Relaxed surfaces of GeFe3 (Pm-3m)

Miller indices refer to the conventional cell with roughly a = 3.6 Å. A slab's termination, or an adsorbate's site, needn't be the most stable one. Unless it was free, the lattice is the bulk crystal's, which may come from another functional.

A (111) slab (15 Fe and 5 Ge atoms, net moment 39.1 μB), relaxed in r2SCAN+rVV10:
20
Lattice="5.1619 0 0 2.5809 4.4703 0 0 0 22.5693" pbc="T T F"
Ge 0 0 6.83
Fe 2.581 0.032 7.131
Fe 1.318 2.219 7.131
Fe 3.844 2.219 7.131
Fe 1.28 0.739 9.174
Fe 3.882 0.739 9.174
Fe 2.581 2.993 9.174
Ge 5.162 2.98 9.186
Ge 2.581 1.49 11.285
Fe 5.162 1.49 11.285
Fe 3.871 3.725 11.285
Fe 6.452 3.725 11.285
Ge 0 0 13.383
Fe 3.882 2.241 13.395
Fe 6.442 2.241 13.395
Fe 5.162 4.458 13.395
Fe 1.318 0.761 15.439
Fe 3.844 0.761 15.439
Fe 2.581 2.948 15.439
Ge 5.162 2.98 15.739

A (221) slab (54 Fe and 18 Ge atoms, net moment 141.8 μB), relaxed in r2SCAN+rVV10:
72
Lattice="5.1619 0 0 0 15.4856 0 0 0 25.0899" pbc="T T F"
Fe 1.274 1.142 7.246
Fe 3.888 1.142 7.246
Ge 2.581 14.444 7.453
Ge 0 6.801 7.635
Fe 2.581 6.953 7.78
Fe 0 14.563 7.762
Fe 1.247 4.738 8.375
Fe 3.915 4.738 8.375
Fe 1.321 12.45 8.397
Fe 3.841 12.45 8.397
Ge 2.581 2.644 8.749
Ge 0 10.314 8.674
Fe 0 2.594 8.886
Fe 2.581 10.301 8.89
Fe 1.263 8.204 9.433
Fe 3.899 8.204 9.433
Fe 1.312 0.413 9.535
Fe 3.849 0.413 9.535
Fe 0 6.066 10.15
Ge 2.581 6.062 10.138
Fe 2.581 13.775 10.135
Ge 0 13.759 10.152
Fe 1.295 3.873 10.712
Fe 3.867 3.873 10.712
Fe 1.288 11.582 10.718
Fe 3.874 11.582 10.718
Ge 0 1.717 11.324
Fe 2.581 1.74 11.312
Fe 0 9.438 11.283
Ge 2.581 9.429 11.301
Fe 1.289 7.317 11.951
Fe 3.872 7.317 11.951
Fe 1.292 15.067 11.972
Fe 3.87 15.067 11.972
Ge 0 5.162 12.545
Fe 2.581 5.162 12.545
Fe 0 12.905 12.545
Ge 2.581 12.905 12.545
Fe 1.289 3.007 13.139
Fe 3.872 3.007 13.139
Fe 1.292 10.743 13.118
Fe 3.87 10.743 13.118
Fe 0 0.885 13.807
Ge 2.581 0.895 13.789
Ge 0 8.606 13.766
Fe 2.581 8.583 13.778
Fe 1.295 6.451 14.378
Fe 3.867 6.451 14.378
Fe 1.288 14.227 14.372
Fe 3.874 14.227 14.372
Fe 0 4.258 14.94
Ge 0 12.051 14.938
Ge 2.581 4.262 14.952
Fe 2.581 12.035 14.955
Fe 1.312 9.911 15.555
Fe 3.849 9.911 15.555
Fe 1.263 2.119 15.657
Fe 3.899 2.119 15.657
Fe 2.581 0.023 16.2
Fe 0 7.73 16.204
Ge 2.581 7.68 16.341
Ge 0 0.009 16.416
Fe 1.247 5.585 16.715
Fe 3.915 5.585 16.715
Fe 1.321 13.359 16.693
Fe 3.841 13.359 16.693
Fe 2.581 3.371 17.309
Fe 0 11.246 17.328
Ge 0 3.523 17.455
Ge 2.581 11.365 17.636
Fe 1.274 9.181 17.844
Fe 3.888 9.181 17.844

A (110) slab (24 Fe and 8 Ge atoms, net moment 64 μB), relaxed in r2SCAN+rVV10:
32
Lattice="5.1619 0 0 0 7.3 0 0 0 24.4637" pbc="T T F"
Fe 1.299 5.475 7.287
Fe 3.863 5.475 7.287
Ge 0 0.108 8.214
Ge 0 3.542 8.214
Fe 2.581 0.025 8.422
Fe 2.581 3.625 8.422
Fe 1.257 1.825 9.605
Fe 3.905 1.825 9.605
Fe 1.277 5.475 9.688
Fe 3.885 5.475 9.688
Fe 0 0.021 10.918
Ge 2.581 0.03 10.947
Fe 0 3.629 10.918
Ge 2.581 3.62 10.947
Fe 1.29 1.825 12.236
Fe 3.872 1.825 12.236
Fe 1.291 5.475 12.227
Fe 3.87 5.475 12.227
Ge 0 3.68 13.516
Fe 2.581 3.671 13.545
Ge 0 7.27 13.516
Fe 2.581 7.279 13.545
Fe 1.304 1.825 14.775
Fe 3.858 1.825 14.775
Fe 1.324 5.475 14.859
Fe 3.838 5.475 14.859
Fe 0 3.675 16.042
Fe 0 7.275 16.042
Ge 2.581 3.758 16.249
Ge 2.581 7.192 16.249
Fe 1.282 1.825 17.177
Fe 3.879 1.825 17.177

A (211) slab (42 Fe and 14 Ge atoms, net moment 110 μB), relaxed in r2SCAN+rVV10:
56
Lattice="5.1619 0 0 0 12.6439 0 0 0 24.5707" pbc="T T F"
Ge 0 0.306 7.027
Fe 2.581 0.14 7.304
Fe 1.312 2.229 7.952
Fe 3.85 2.229 7.952
Fe 1.274 8.481 8.005
Fe 3.887 8.481 8.005
Ge 2.581 4.377 8.316
Ge 2.581 10.573 8.423
Fe 0 10.73 8.442
Fe 0 4.312 8.589
Fe 1.289 6.338 9.293
Fe 3.873 6.338 9.293
Fe 1.285 0.038 9.351
Fe 3.877 0.038 9.351
Ge 0 2.132 10.083
Fe 2.581 2.152 10.086
Ge 0 8.413 10.114
Fe 2.581 8.45 10.081
Fe 1.285 10.554 10.732
Fe 3.877 10.554 10.732
Fe 1.299 4.242 10.752
Fe 3.863 4.242 10.752
Fe 0 0.002 11.586
Ge 2.581 0.008 11.559
Fe 0 6.315 11.596
Ge 2.581 6.329 11.551
Fe 1.29 2.107 12.285
Fe 3.871 2.107 12.285
Fe 1.29 8.429 12.285
Fe 3.871 8.429 12.285
Ge 0 4.207 13.012
Fe 2.581 4.212 12.985
Ge 0 10.53 13.019
Fe 2.581 10.543 12.974
Fe 1.296 6.304 13.839
Fe 3.866 6.304 13.839
Fe 1.282 12.616 13.818
Fe 3.88 12.616 13.818
Fe 0 2.062 14.485
Ge 2.581 2.083 14.488
Fe 0 8.409 14.49
Ge 2.581 8.446 14.457
Fe 1.296 4.177 15.22
Fe 3.865 4.177 15.22
Fe 1.292 10.52 15.278
Fe 3.87 10.52 15.278
Fe 2.581 12.547 15.982
Fe 2.581 6.129 16.128
Ge 0 6.285 16.148
Ge 0 12.481 16.254
Fe 1.269 1.986 16.619
Fe 3.893 1.986 16.619
Fe 1.306 8.377 16.565
Fe 3.855 8.377 16.565
Fe 0 4.074 17.267
Ge 2.581 3.909 17.544
